Relaxed structures from a DFT study of these cases:
- tricarbonyl(cycloheptatriene)molybdenum adsorbed on a full inhibitor layer of aniline (bound by aniline → C6H6N* + ½ H2; 2.6 per nm²) on bare Mo(110)
- the reaction Mo(cht)(CO)3 → Mo(cht)(CO)2* + CO* (Mo(cht)(CO)3 = tricarbonyl(cycloheptatriene)molybdenum) at a full inhibitor layer of aniline (bound by aniline → C6H6N* + ½ H2; 2.6 per nm²) on bare Mo(110)
- tricarbonyl(cycloheptatriene)molybdenum adsorbed on a full inhibitor layer of aniline (bound by aniline → C6H6N* + ½ H2; 2.6 per nm²), less one molecule per cell, on bare Mo(110)
- the reaction Mo(cht)(CO)3 → Mo(cht)(CO)2* + CO* (Mo(cht)(CO)3 = tricarbonyl(cycloheptatriene)molybdenum) at a full inhibitor layer of aniline (bound by aniline → C6H6N* + ½ H2; 2.6 per nm²), less one molecule per cell, on bare Mo(110)

They can include metastable forms and reference structures, such as a clean host or a free molecule. Learned potentials proposed many of the starting structures, and made any amorphous part.

A slab (C34H32Mo89N4O3), relaxed in r2SCAN+rVV10 with the first 44 atoms held:
162
Lattice="12.9631 0 0 -6.1003 11.8623 0 0 0 27.5" pbc="T T F"
Mo 6.482 0 6
Mo 9.15 0.539 6
Mo 11.819 1.078 6
Mo 1.525 1.618 6
Mo 4.194 2.157 6
Mo 6.863 2.696 6
Mo 9.532 3.235 6
Mo -0.762 3.774 6
Mo 1.906 4.314 6
Mo 4.575 4.853 6
Mo 7.244 5.392 6
Mo -3.05 5.931 6
Mo -0.381 6.47 6
Mo 2.288 7.01 6
Mo 4.957 7.549 6
Mo 7.625 8.088 6
Mo -2.669 8.627 6
Mo 0 9.166 6
Mo 2.669 9.706 6
Mo 5.338 10.245 6
Mo -4.957 10.784 6
Mo -2.288 11.323 6
Mo 0 0 8.223
Mo 2.669 0.539 8.223
Mo 5.338 1.078 8.223
Mo 8.007 1.618 8.223
Mo 10.676 2.157 8.223
Mo 0.381 2.696 8.223
Mo 3.05 3.235 8.223
Mo 5.719 3.774 8.223
Mo 8.388 4.314 8.223
Mo -1.906 4.853 8.223
Mo 0.763 5.392 8.223
Mo 3.431 5.931 8.223
Mo 6.1 6.47 8.223
Mo 8.769 7.01 8.223
Mo -1.525 7.549 8.223
Mo 1.144 8.088 8.223
Mo 3.813 8.627 8.223
Mo 6.482 9.166 8.223
Mo -3.813 9.706 8.223
Mo -1.144 10.245 8.223
Mo 1.525 10.784 8.223
Mo 4.194 11.323 8.223
Mo 11.823 1.065 10.438
Mo 1.516 1.598 10.378
Mo 6.867 2.681 10.439
Mo 9.537 3.234 10.437
Mo 4.587 4.855 10.429
Mo 2.288 6.995 10.44
Mo 4.946 7.529 10.377
Mo -2.666 8.612 10.441
Mo 0.005 9.165 10.441
Mo -4.944 10.786 10.429
Mo 6.476 0.044 10.464
Mo 9.174 0.539 10.516
Mo 4.187 2.155 10.475
Mo -0.79 3.801 10.459
Mo 1.915 4.309 10.472
Mo 7.233 5.408 10.457
Mo -3.057 5.975 10.463
Mo -0.358 6.47 10.518
Mo 7.617 8.087 10.476
Mo 2.64 9.731 10.458
Mo 5.347 10.241 10.471
Mo -2.299 11.338 10.457
Mo 0.499 2.658 12.546
Mo 8.463 4.295 12.533
Mo 3.924 8.586 12.539
Mo -1.068 10.227 12.532
Mo 2.711 0.546 12.61
Mo 3.031 3.251 12.574
Mo 5.641 3.764 12.63
Mo -1.856 4.834 12.606
Mo 3.438 5.918 12.637
Mo 6.141 6.478 12.609
Mo 6.46 9.181 12.572
Mo -3.894 9.694 12.632
Mo 1.58 10.761 12.609
Mo -6.092 11.852 12.637
Mo 7.981 1.697 12.74
Mo 10.755 2.141 12.709
Mo -1.552 7.629 12.745
Mo 1.222 8.066 12.715
Mo 5.331 1.028 12.79
Mo 0.708 5.447 12.762
Mo 8.761 6.96 12.795
Mo 4.14 11.378 12.754
N 7.356 5.884 14.34
N -2.174 11.807 14.338
N -0.701 4.613 14.396
N 2.752 10.542 14.397
C 7.078 4.464 14.479
C -2.457 10.387 14.479
C -0.638 3.186 14.565
C 2.809 9.116 14.576
C 0.78 1.15 14.722
C 0.681 2.604 14.715
C 8.165 3.515 14.688
C 4.209 7.062 14.718
C 4.122 8.518 14.706
C -1.371 9.434 14.68
C 12.594 0.309 14.849
C 11.276 0.937 14.764
C 6.557 1.631 14.836
C 11.146 2.384 14.846
C 5.472 2.604 14.811
C 5.744 4.016 14.797
C 1.742 6.876 14.804
C -2.98 7.552 14.846
C -4.064 8.527 14.813
C -3.789 9.941 14.8
C 7.914 2.113 14.932
C 3.052 6.237 14.864
C -1.623 8.036 14.939
C 1.627 8.322 14.86
H -0.445 9.861 15.041
H 1.731 0.757 15.071
H 9.091 3.943 15.054
H 5.158 6.665 15.065
H 10.461 0.377 15.216
H 4.517 2.323 15.246
H 1.457 3.196 15.197
H 7.942 8.251 15.248
H 4.929 9.096 15.152
H 2.499 11.057 15.241
H 3.986 0.397 15.253
H 6.362 0.674 15.302
H 5.042 4.694 15.257
H -0.921 5.126 15.251
H 0.937 6.319 15.277
H 7.385 6.344 15.253
H -3.177 6.594 15.317
H -4.492 10.621 15.257
H 10.35 2.814 15.438
H 3.131 5.301 15.409
H 0.831 8.771 15.436
H 6.582 11.238 15.397
H 8.61 1.56 15.555
H -0.917 7.49 15.556
H 4.668 10.6 16.551
O 0.482 10.943 17.037
H 11.562 0.795 17.337
C 4.638 10.734 17.626
H 3.452 8.969 17.741
C 1.399 11.214 17.695
C 11.207 0.108 18.097
O 8.094 2.787 18.228
C 3.975 9.695 18.358
C 8.441 1.714 18.479
Mo 2.888 11.72 18.864
C 11.148 0.619 19.435
H 11.305 1.689 19.524
C 3.817 9.619 19.728
H 3.157 8.845 20.1
C 1.618 11.682 20.381
H 5.758 9.938 20.623
C 4.66 11.796 20.568
C 4.725 10.297 20.726
O 0.918 11.632 21.295
H 10.62 0.523 21.467
H 4.396 10.037 21.731

A slab (C34H32Mo89N4O3), relaxed in r2SCAN+rVV10 with the first 44 atoms held:
162
Lattice="12.9631 0 0 -6.1003 11.8623 0 0 0 27.5" pbc="T T F"
Mo 6.482 0 6
Mo 9.15 0.539 6
Mo 11.819 1.078 6
Mo 1.525 1.618 6
Mo 4.194 2.157 6
Mo 6.863 2.696 6
Mo 9.532 3.235 6
Mo -0.762 3.774 6
Mo 1.906 4.314 6
Mo 4.575 4.853 6
Mo 7.244 5.392 6
Mo -3.05 5.931 6
Mo -0.381 6.47 6
Mo 2.288 7.01 6
Mo 4.957 7.549 6
Mo 7.625 8.088 6
Mo -2.669 8.627 6
Mo 0 9.166 6
Mo 2.669 9.706 6
Mo 5.338 10.245 6
Mo -4.957 10.784 6
Mo -2.288 11.323 6
Mo 0 0 8.223
Mo 2.669 0.539 8.223
Mo 5.338 1.078 8.223
Mo 8.007 1.618 8.223
Mo 10.676 2.157 8.223
Mo 0.381 2.696 8.223
Mo 3.05 3.235 8.223
Mo 5.719 3.774 8.223
Mo 8.388 4.314 8.223
Mo -1.906 4.853 8.223
Mo 0.763 5.392 8.223
Mo 3.431 5.931 8.223
Mo 6.1 6.47 8.223
Mo 8.769 7.01 8.223
Mo -1.525 7.549 8.223
Mo 1.144 8.088 8.223
Mo 3.813 8.627 8.223
Mo 6.482 9.166 8.223
Mo -3.813 9.706 8.223
Mo -1.144 10.245 8.223
Mo 1.525 10.784 8.223
Mo 4.194 11.323 8.223
Mo 11.822 1.066 10.438
Mo 1.516 1.598 10.378
Mo 6.867 2.681 10.439
Mo 9.537 3.234 10.437
Mo 4.587 4.855 10.429
Mo 2.288 6.995 10.44
Mo 4.946 7.529 10.377
Mo -2.665 8.613 10.441
Mo 0.004 9.165 10.441
Mo -4.944 10.787 10.43
Mo 6.476 0.043 10.464
Mo 9.175 0.539 10.516
Mo 4.187 2.155 10.475
Mo -0.79 3.801 10.458
Mo 1.915 4.309 10.472
Mo 7.233 5.408 10.457
Mo -3.057 5.975 10.464
Mo -0.359 6.47 10.518
Mo 7.617 8.087 10.475
Mo 2.639 9.731 10.457
Mo 5.347 10.241 10.472
Mo -2.298 11.338 10.458
Mo 0.5 2.658 12.545
Mo 8.462 4.294 12.534
Mo 3.923 8.587 12.537
Mo -1.069 10.228 12.534
Mo 2.711 0.547 12.611
Mo 3.032 3.25 12.574
Mo 5.642 3.763 12.63
Mo -1.857 4.833 12.607
Mo 3.437 5.918 12.637
Mo 6.14 6.478 12.609
Mo 6.459 9.181 12.572
Mo -3.895 9.692 12.632
Mo 1.581 10.761 12.609
Mo -6.092 11.853 12.639
Mo 7.983 1.696 12.739
Mo 10.756 2.141 12.709
Mo -1.551 7.629 12.746
Mo 1.222 8.066 12.715
Mo 5.333 1.028 12.787
Mo 0.708 5.447 12.762
Mo 8.76 6.96 12.795
Mo 4.141 11.378 12.754
N 7.356 5.884 14.339
N -2.169 11.8 14.336
N -0.702 4.614 14.397
N 2.752 10.542 14.398
C 7.078 4.463 14.479
C -2.456 10.38 14.477
C -0.638 3.188 14.564
C 2.81 9.116 14.574
C 0.783 1.152 14.72
C 0.683 2.607 14.712
C 8.166 3.515 14.691
C 4.21 7.061 14.716
C 4.124 8.517 14.701
C -1.371 9.425 14.678
C 11.279 0.938 14.765
C 6.558 1.631 14.836
C 11.148 2.385 14.847
C 5.473 2.602 14.81
C 5.744 4.014 14.796
C 1.743 6.875 14.802
C -2.984 7.547 14.846
C -4.066 8.525 14.813
C -3.789 9.938 14.8
C 12.597 0.311 14.852
C 7.915 2.113 14.933
C 3.054 6.236 14.865
C -1.626 8.028 14.938
C 1.628 8.321 14.861
H -0.444 9.85 15.039
H 1.734 0.761 15.068
H 9.091 3.944 15.058
H 5.159 6.665 15.063
H 10.464 0.377 15.214
H 4.517 2.32 15.242
H 1.456 3.199 15.198
H 7.939 8.25 15.246
H 4.93 9.094 15.15
H 2.498 11.056 15.243
H 4.003 0.388 15.251
H 6.364 0.672 15.301
H 5.041 4.692 15.257
H -0.921 5.126 15.252
H 0.939 6.316 15.274
H 7.386 6.343 15.253
H -3.183 6.59 15.318
H -4.489 10.62 15.257
H 10.351 2.815 15.439
H 3.134 5.301 15.41
H 0.833 8.769 15.441
H 6.585 11.242 15.403
H 8.612 1.559 15.553
H -0.92 7.481 15.554
H 4.617 10.601 16.519
O 0.414 10.946 17.037
H 11.51 0.77 17.368
C 4.587 10.7 17.597
H 3.402 8.932 17.654
C 1.341 11.185 17.693
C 11.157 0.059 18.107
O 8.049 2.732 18.306
C 3.925 9.638 18.294
C 8.397 1.655 18.533
Mo 2.84 11.648 18.865
C 11.099 0.527 19.46
H 11.256 1.593 19.584
C 3.768 9.517 19.661
H 3.107 8.732 20.008
C 1.575 11.558 20.384
H 5.71 9.808 20.562
C 4.612 11.667 20.571
C 4.678 10.163 20.678
O 0.877 11.479 21.297
H 10.571 0.363 21.488
H 4.352 9.87 21.675

A slab (C34H32Mo89N4O3), relaxed in r2SCAN+rVV10 with the first 44 atoms held:
162
Lattice="12.9631 0 0 -6.1003 11.8623 0 0 0 27.5" pbc="T T F"
Mo 6.482 0 6
Mo 9.15 0.539 6
Mo 11.819 1.078 6
Mo 1.525 1.618 6
Mo 4.194 2.157 6
Mo 6.863 2.696 6
Mo 9.532 3.235 6
Mo -0.762 3.774 6
Mo 1.906 4.314 6
Mo 4.575 4.853 6
Mo 7.244 5.392 6
Mo -3.05 5.931 6
Mo -0.381 6.47 6
Mo 2.288 7.01 6
Mo 4.957 7.549 6
Mo 7.625 8.088 6
Mo -2.669 8.627 6
Mo 0 9.166 6
Mo 2.669 9.706 6
Mo 5.338 10.245 6
Mo -4.957 10.784 6
Mo -2.288 11.323 6
Mo 0 0 8.223
Mo 2.669 0.539 8.223
Mo 5.338 1.078 8.223
Mo 8.007 1.618 8.223
Mo 10.676 2.157 8.223
Mo 0.381 2.696 8.223
Mo 3.05 3.235 8.223
Mo 5.719 3.774 8.223
Mo 8.388 4.314 8.223
Mo -1.906 4.853 8.223
Mo 0.763 5.392 8.223
Mo 3.431 5.931 8.223
Mo 6.1 6.47 8.223
Mo 8.769 7.01 8.223
Mo -1.525 7.549 8.223
Mo 1.144 8.088 8.223
Mo 3.813 8.627 8.223
Mo 6.482 9.166 8.223
Mo -3.813 9.706 8.223
Mo -1.144 10.245 8.223
Mo 1.525 10.784 8.223
Mo 4.194 11.323 8.223
Mo 1.511 1.592 10.386
Mo 6.865 2.685 10.44
Mo 9.537 3.228 10.438
Mo 4.591 4.863 10.42
Mo 2.298 7.003 10.447
Mo 4.957 7.551 10.384
Mo 7.655 8.059 10.431
Mo -2.664 8.609 10.44
Mo 0.009 9.167 10.433
Mo -4.957 10.777 10.437
Mo 6.47 0.044 10.461
Mo 9.166 0.54 10.524
Mo 11.82 1.059 10.46
Mo 4.186 2.158 10.478
Mo -0.786 3.796 10.451
Mo 1.92 4.304 10.465
Mo 7.23 5.407 10.459
Mo -3.051 5.958 10.454
Mo -0.354 6.466 10.497
Mo 2.642 9.724 10.473
Mo 5.317 10.265 10.455
Mo -2.302 11.34 10.455
Mo 0.49 2.682 12.538
Mo 8.463 4.296 12.536
Mo -1.078 10.236 12.545
Mo 2.691 0.544 12.611
Mo 3.032 3.266 12.564
Mo 5.64 3.78 12.63
Mo -1.867 4.837 12.593
Mo 3.436 5.949 12.597
Mo 6.155 6.461 12.614
Mo 6.477 9.18 12.571
Mo -3.846 9.685 12.643
Mo 1.543 10.78 12.61
Mo 0.018 0.007 12.713
Mo 7.979 1.7 12.742
Mo 10.762 2.144 12.717
Mo -1.553 7.604 12.676
Mo 1.182 8.074 12.702
Mo 3.93 8.573 12.666
Mo 5.322 1.048 12.8
Mo 0.714 5.463 12.775
Mo 8.755 6.975 12.782
Mo 4.113 11.362 12.756
N 3.919 0.01 14.347
N -0.752 4.672 14.39
N 7.332 5.927 14.362
N 2.569 10.526 14.43
C 7.066 4.507 14.505
C 2.563 9.087 14.546
C 6.373 9.325 14.492
C -2.411 10.448 14.504
C -0.651 3.254 14.557
C 0.699 2.74 14.7
C 8.159 3.566 14.704
C 3.984 7.049 14.705
C -1.298 9.558 14.73
C 11.358 0.979 14.801
C 0.852 1.301 14.758
C 6.568 1.664 14.848
C 5.474 2.627 14.812
C 5.733 4.043 14.801
C 2.833 6.184 14.797
C 1.529 6.848 14.79
C -2.809 7.594 14.83
C -3.918 8.51 14.812
C 3.841 8.487 14.8
C -3.726 9.936 14.803
C 12.702 0.432 14.908
C 7.92 2.159 14.942
C 11.163 2.416 14.854
C -1.493 8.135 14.902
C 1.408 8.292 14.851
H 1.813 0.937 15.107
H 9.084 4.001 15.064
H 4.925 6.673 15.089
H -0.392 10.032 15.09
H 10.568 0.364 15.235
H 1.44 3.377 15.179
H -0.999 5.178 15.241
H 3.923 0.486 15.254
H 6.38 0.704 15.318
H 4.523 2.344 15.254
H 5.023 4.711 15.265
H 0.737 6.307 15.296
H 7.277 6.414 15.261
H -2.972 6.627 15.292
H 8.138 8.163 15.269
H -4.458 10.578 15.267
H 2.367 11.03 15.294
H 10.347 2.832 15.427
H 2.931 5.275 15.385
H -0.771 7.562 15.463
H 0.638 8.733 15.455
H 4.474 9.044 15.463
H 6.739 11.388 15.475
H 8.629 1.609 15.553
O 6.413 9.349 15.689
H 5.273 11.482 17.164
O 4.907 5.894 17.629
O 8.801 6.747 17.599
C 5.436 6.929 17.598
C 7.896 7.484 17.67
Mo 6.362 8.637 17.821
H 3.444 10.133 17.759
C 5.399 10.852 18.039
H -5.564 11.602 18.139
C 4.329 10.061 18.382
C 6.732 10.861 18.565
C 7.312 9.956 19.476
H 3.315 8.686 19.646
C 4.224 9.288 19.67
H -4.591 10.099 19.662
C 5.411 8.358 19.832
C 6.734 8.792 20.05
H 5.182 7.372 20.222
H 4.135 9.971 20.526
H 7.421 8.125 20.558

A slab (C34H32Mo89N4O3), relaxed in r2SCAN+rVV10 with the first 44 atoms held:
162
Lattice="12.9631 0 0 -6.1003 11.8623 0 0 0 27.5" pbc="T T F"
Mo 6.482 0 6
Mo 9.15 0.539 6
Mo 11.819 1.078 6
Mo 1.525 1.618 6
Mo 4.194 2.157 6
Mo 6.863 2.696 6
Mo 9.532 3.235 6
Mo -0.762 3.774 6
Mo 1.906 4.314 6
Mo 4.575 4.853 6
Mo 7.244 5.392 6
Mo -3.05 5.931 6
Mo -0.381 6.47 6
Mo 2.288 7.01 6
Mo 4.957 7.549 6
Mo 7.625 8.088 6
Mo -2.669 8.627 6
Mo 0 9.166 6
Mo 2.669 9.706 6
Mo 5.338 10.245 6
Mo -4.957 10.784 6
Mo -2.288 11.323 6
Mo 0 0 8.223
Mo 2.669 0.539 8.223
Mo 5.338 1.078 8.223
Mo 8.007 1.618 8.223
Mo 10.676 2.157 8.223
Mo 0.381 2.696 8.223
Mo 3.05 3.235 8.223
Mo 5.719 3.774 8.223
Mo 8.388 4.314 8.223
Mo -1.906 4.853 8.223
Mo 0.763 5.392 8.223
Mo 3.431 5.931 8.223
Mo 6.1 6.47 8.223
Mo 8.769 7.01 8.223
Mo -1.525 7.549 8.223
Mo 1.144 8.088 8.223
Mo 3.813 8.627 8.223
Mo 6.482 9.166 8.223
Mo -3.813 9.706 8.223
Mo -1.144 10.245 8.223
Mo 1.525 10.784 8.223
Mo 4.194 11.323 8.223
Mo 1.514 1.596 10.389
Mo 6.865 2.674 10.449
Mo 9.543 3.22 10.426
Mo 4.592 4.865 10.417
Mo 2.297 7.003 10.445
Mo 4.964 7.55 10.382
Mo 7.661 8.064 10.439
Mo -2.666 8.606 10.448
Mo 0.009 9.159 10.43
Mo 5.323 10.271 10.447
Mo -4.956 10.785 10.435
Mo 6.453 0.018 10.455
Mo 9.172 0.529 10.496
Mo 11.822 1.064 10.47
Mo 4.194 2.162 10.484
Mo -0.785 3.799 10.454
Mo 1.922 4.311 10.46
Mo 7.234 5.403 10.475
Mo 9.897 5.935 10.465
Mo -0.356 6.461 10.484
Mo 2.643 9.725 10.466
Mo -2.3 11.342 10.471
Mo 0.489 2.696 12.534
Mo 2.69 0.566 12.612
Mo 7.956 1.651 12.645
Mo 3.026 3.292 12.558
Mo 5.659 3.8 12.641
Mo 8.454 4.268 12.607
Mo -1.882 4.847 12.606
Mo 3.434 5.959 12.598
Mo 6.143 6.48 12.603
Mo -1.583 7.581 12.633
Mo 3.922 8.579 12.636
Mo 6.463 9.204 12.562
Mo -1.077 10.22 12.591
Mo 1.538 10.787 12.614
Mo 0.009 0.024 12.727
Mo 10.747 2.156 12.708
Mo 1.178 8.09 12.693
Mo -3.837 9.716 12.65
Mo 4.116 11.372 12.748
Mo 5.323 1.088 12.819
Mo 0.725 5.494 12.78
Mo 8.738 7.023 12.804
N 3.898 0.156 14.375
N -0.701 4.75 14.382
N 7.269 6.133 14.389
N 2.639 10.567 14.414
C 2.607 9.131 14.549
C 6.418 9.467 14.47
C -2.406 10.595 14.541
C -0.614 3.338 14.563
C 7.072 4.715 14.564
C 0.718 2.788 14.696
C 3.948 7.046 14.741
C 0.818 1.343 14.762
C 6.754 1.841 14.796
C 8.075 2.446 14.829
C 5.596 2.722 14.811
C 8.225 3.894 14.809
C 5.757 4.152 14.804
C 2.767 6.228 14.813
C 1.486 6.934 14.812
C -2.748 7.735 14.81
C -1.441 8.318 14.844
C 1.426 8.38 14.847
C 3.864 8.487 14.781
C -3.882 8.619 14.818
C -1.269 9.76 14.792
C -3.716 10.048 14.806
C 12.639 0.516 14.93
C 11.315 1.108 14.86
C 11.181 2.542 14.86
H 1.763 0.951 15.12
H 1.485 3.403 15.161
H -0.962 5.263 15.225
H 4.867 6.644 15.152
H 7.107 6.663 15.247
H 10.511 0.533 15.312
H 3.814 0.653 15.264
H 6.662 0.89 15.314
H 4.685 2.369 15.283
H 9.055 4.373 15.318
H 4.99 4.761 15.257
H 0.681 6.431 15.335
H -2.864 6.774 15.301
H 8.193 8.255 15.302
H -0.422 10.244 15.267
H -4.465 10.672 15.267
H 2.395 11.078 15.264
H 8.819 1.875 15.371
H 10.357 3.028 15.355
H 2.829 5.299 15.371
H -0.716 7.731 15.382
H 0.658 8.877 15.407
H 4.558 9.029 15.386
H 6.653 11.489 15.528
O 6.444 9.503 15.668
H 4.243 10.897 16.805
H 3.219 8.869 17.408
O 6.544 5.924 17.628
C 6.516 7.088 17.626
Mo 6.455 9.032 17.835
C 4.533 10.473 17.763
C 8.379 8.865 17.907
H 11.982 0.263 17.967
O -3.425 8.762 17.966
C 3.935 9.284 18.108
C 5.61 11.171 18.404
H 3.547 7.679 19.443
C 6.438 10.707 19.445
C 4.065 8.638 19.461
H -5.702 11.363 19.708
C 5.527 8.396 19.782
C 6.444 9.426 20.063
H 5.759 7.435 20.229
H 3.582 9.249 20.236
H 7.311 9.203 20.676

A slab (C28H26Mo89N3O3), relaxed in r2SCAN+rVV10 with the first 44 atoms held:
149
Lattice="12.9631 0 0 -6.1003 11.8623 0 0 0 25" pbc="T T F"
Mo 6.482 0 6
Mo 9.15 0.539 6
Mo 11.819 1.078 6
Mo 1.525 1.618 6
Mo 4.194 2.157 6
Mo 6.863 2.696 6
Mo 9.532 3.235 6
Mo -0.762 3.774 6
Mo 1.906 4.314 6
Mo 4.575 4.853 6
Mo 7.244 5.392 6
Mo -3.05 5.931 6
Mo -0.381 6.47 6
Mo 2.288 7.01 6
Mo 4.957 7.549 6
Mo 7.625 8.088 6
Mo -2.669 8.627 6
Mo 0 9.166 6
Mo 2.669 9.706 6
Mo 5.338 10.245 6
Mo -4.957 10.784 6
Mo -2.288 11.323 6
Mo 0 0 8.223
Mo 2.669 0.539 8.223
Mo 5.338 1.078 8.223
Mo 8.007 1.618 8.223
Mo 10.676 2.157 8.223
Mo 0.381 2.696 8.223
Mo 3.05 3.235 8.223
Mo 5.719 3.774 8.223
Mo 8.388 4.314 8.223
Mo -1.906 4.853 8.223
Mo 0.763 5.392 8.223
Mo 3.431 5.931 8.223
Mo 6.1 6.47 8.223
Mo 8.769 7.01 8.223
Mo -1.525 7.549 8.223
Mo 1.144 8.088 8.223
Mo 3.813 8.627 8.223
Mo 6.482 9.166 8.223
Mo -3.813 9.706 8.223
Mo -1.144 10.245 8.223
Mo 1.525 10.784 8.223
Mo 4.194 11.323 8.223
Mo 1.521 1.581 10.391
Mo 6.878 2.699 10.42
Mo -0.785 3.79 10.416
Mo 4.583 4.859 10.439
Mo 2.303 7.021 10.442
Mo 4.975 7.54 10.41
Mo -4.985 10.765 10.41
Mo -2.29 11.368 10.386
Mo 6.468 0.021 10.473
Mo 9.143 0.516 10.512
Mo 11.787 1.044 10.451
Mo 4.188 2.182 10.45
Mo 9.548 3.224 10.465
Mo 1.922 4.325 10.461
Mo 7.254 5.397 10.463
Mo -3.044 5.936 10.478
Mo -0.359 6.452 10.495
Mo 7.62 8.086 10.461
Mo -2.661 8.617 10.466
Mo -0.002 9.185 10.471
Mo 2.628 9.715 10.509
Mo 5.316 10.239 10.464
Mo 0.428 2.676 12.418
Mo 2.632 0.551 12.524
Mo -3.789 9.762 12.543
Mo 5.306 1.148 12.645
Mo 2.98 3.27 12.58
Mo 5.631 3.737 12.647
Mo 8.341 4.284 12.611
Mo 6.16 6.389 12.621
Mo 3.973 8.572 12.566
Mo -1.263 10.364 12.591
Mo 6.831 11.798 12.636
Mo 8.02 1.642 12.723
Mo 10.723 2.075 12.698
Mo 0.807 5.443 12.683
Mo 3.455 5.917 12.665
Mo -1.414 7.579 12.716
Mo 6.576 9.134 12.723
Mo 1.562 10.732 12.713
Mo -1.887 4.84 12.756
Mo 8.829 6.996 12.771
Mo 1.215 7.991 12.814
Mo 4.139 11.303 12.765
C -0.734 9.001 14.047
C -2.57 6.458 14.223
C 8.304 8.652 14.177
N -0.197 4.458 14.292
N 7.459 5.602 14.298
O 0.001 10.137 14.275
N 2.857 10.488 14.432
C 1.15 0.949 14.516
C 1.147 2.425 14.511
C 7.136 4.223 14.55
C -0.145 3.066 14.552
C 2.928 9.066 14.641
C 8.204 3.238 14.725
C 4.392 7.065 14.721
C 4.25 8.511 14.738
O 7.132 8.838 14.742
C -0.041 0.212 14.846
H 2.109 0.482 14.804
C 11.651 0.887 14.843
C 6.504 1.433 14.792
C 11.576 2.333 14.796
C 5.452 2.431 14.789
C 5.773 3.842 14.816
O -2.568 5.297 14.804
C 7.879 1.85 14.931
H 2.016 2.965 14.916
C 3.265 6.198 14.904
H -0.691 4.966 15.028
H 5.371 6.699 15.024
C 1.957 6.801 14.952
C 1.803 8.221 14.974
Mo -2.678 8.435 15.002
H 6.254 0.437 15.149
H 9.146 3.611 15.102
H 7.988 6.032 15.059
H 4.488 2.148 15.199
H 5.034 9.118 15.169
H 10.828 0.352 15.312
H 5.125 4.535 15.329
H 2.578 11.008 15.265
H 6.885 11.073 15.258
H 10.82 2.832 15.399
H 3.39 5.234 15.382
H 1.163 6.211 15.394
H 8.568 1.24 15.503
H 0.959 8.636 15.495
H -4.313 10.772 16.02
H -1.945 11.176 16.071
C -3.699 9.989 16.438
C -2.322 10.236 16.466
H -0.319 9.608 16.691
C -1.344 9.269 16.77
H -2.616 6.065 16.937
H 8.14 6.904 16.945
C -2.734 7.139 17.031
H -0.604 7.291 17.008
C 8.945 7.626 17.038
C -1.518 7.876 16.971
H 7.493 9.153 17.258
C -4.395 9.037 17.381
H -4.152 9.265 18.426
